Relaxed surfaces of Ba3Al3N5 (P-1)

Miller indices refer to the conventional cell with roughly a = 6.0 Å, b = 7.6 Å, c = 8.9 Å, alpha = 108.8°, beta = 101.0°, gamma = 96.6°. A slab's termination, or an adsorbate's site, needn't be the most stable one. Unless it was free, the lattice is the bulk crystal's, which may come from another functional.

A (001) slab (12 Al, 12 Ba and 20 N atoms), relaxed in r2SCAN+rVV10:
44
Lattice="5.8547 0 0 -0.8872 7.4914 0 0 0 31.1871" pbc="T T F"
N 0.657 0.304 7.99
Ba 0.12 5.512 8.311
Al 5.444 1.635 8.582
N 3.697 1.672 8.994
Al 2.017 0.875 9.218
Ba 2.839 4.031 9.73
N 0.763 2.229 9.928
N 1.373 6.895 10.413
Ba 4.092 7.432 10.837
N 5.034 4.821 10.886
Al 0.067 3.21 11.386
Al 0.676 5.743 11.719
N 1.591 4.142 12.15
Ba 2.465 1.481 12.431
N 5.195 2.043 12.722
Ba 3.797 4.959 13.336
N 0.067 6.734 13.303
Al 5.55 0.661 13.964
Ba 0.842 3.805 14.694
N 2.993 7.373 14.712
Al 1.045 7.171 14.922
N 0.964 1.266 15.24
N 4.072 4.622 15.947
Al 3.104 6.208 16.265
Ba 4.195 2.083 16.493
N 1.157 6.006 16.475
Al -0.513 5.227 17.223
Ba 1.239 0.929 17.851
N 4.082 6.646 17.885
N -0.158 3.845 18.465
Ba 2.571 4.407 18.756
N 3.445 1.746 19.038
Al 4.36 0.145 19.468
Al 4.969 2.678 19.801
N 0.002 1.067 20.301
Ba 0.057 5.947 20.35
N 2.776 6.485 20.774
N 4.273 3.659 21.259
Ba 2.197 1.857 21.457
Al 3.019 5.013 21.969
N 1.339 4.216 22.193
Al -0.408 4.253 22.605
Ba 4.916 0.376 22.876
N 4.379 5.583 23.197

A (001) slab (18 Al, 18 Ba and 30 N atoms), relaxed in r2SCAN+rVV10 with the first 30 atoms held:
66
Lattice="5.8547 0 0 -0.8872 7.4914 0 0 0 39.2402" pbc="T T F"
Ba 0.828 3.817 14.707
N 2.982 7.377 14.702
Al 1.028 7.159 14.943
N 0.939 1.257 15.234
N 4.097 4.631 15.953
Al 3.121 6.22 16.244
Ba 4.208 2.071 16.48
N 1.167 6.002 16.485
Al -0.514 5.256 17.26
Ba 1.241 0.912 17.871
N 4.073 6.672 17.861
N -0.164 3.929 18.56
Ba 2.543 4.445 18.674
N 3.457 1.782 18.991
Al 4.329 0.145 19.435
Al 4.929 2.711 19.805
N -0.053 1.074 20.249
Ba -0.027 5.903 20.566
N 2.68 6.418 20.68
Ba 2.162 1.945 21.369
N 4.298 3.676 21.38
Al 3.031 5.091 21.981
Ba 5.05 0.785 22.76
N 1.349 4.346 22.755
Al 5.25 4.127 22.996
N 4.274 5.717 23.287
N 2.464 1.599 24.006
Al 1.488 3.189 24.297
N 5.389 2.97 24.538
Ba 1.688 6.531 24.533
N 0.648 0.287 7.992
Ba 0.114 5.494 8.316
Al 5.434 1.62 8.58
N 3.686 1.656 8.992
Al 2.006 0.861 9.22
Ba 2.831 4.012 9.732
N 0.752 2.22 9.924
N 1.362 6.885 10.421
Ba 4.078 7.419 10.835
N 5.025 4.809 10.89
Al 0.058 3.197 11.387
Al 0.665 5.731 11.725
N 1.579 4.13 12.157
Ba 2.451 1.464 12.444
N 5.181 2.029 12.714
Ba 3.79 4.935 13.331
N 0.056 6.715 13.314
Al 5.539 0.65 13.955
Al 3.72 2.206 25.285
N 2.46 3.633 25.927
Ba 4.581 5.412 25.909
N 4.077 0.828 26.526
Ba 0.952 1.392 26.796
N 0.938 6.218 27.084
Al 1.851 4.616 27.515
Al 2.458 7.151 27.853
Ba 4.293 2.928 28.405
N 3.346 5.539 28.351
N 1.154 3.463 28.82
N 2.652 0.636 29.316
Ba -0.315 6.336 29.508
Al 1.398 1.996 30.02
N 5.572 1.2 30.248
Al 3.824 1.237 30.66
Ba 2.403 4.854 30.924
N 2.756 2.569 31.248
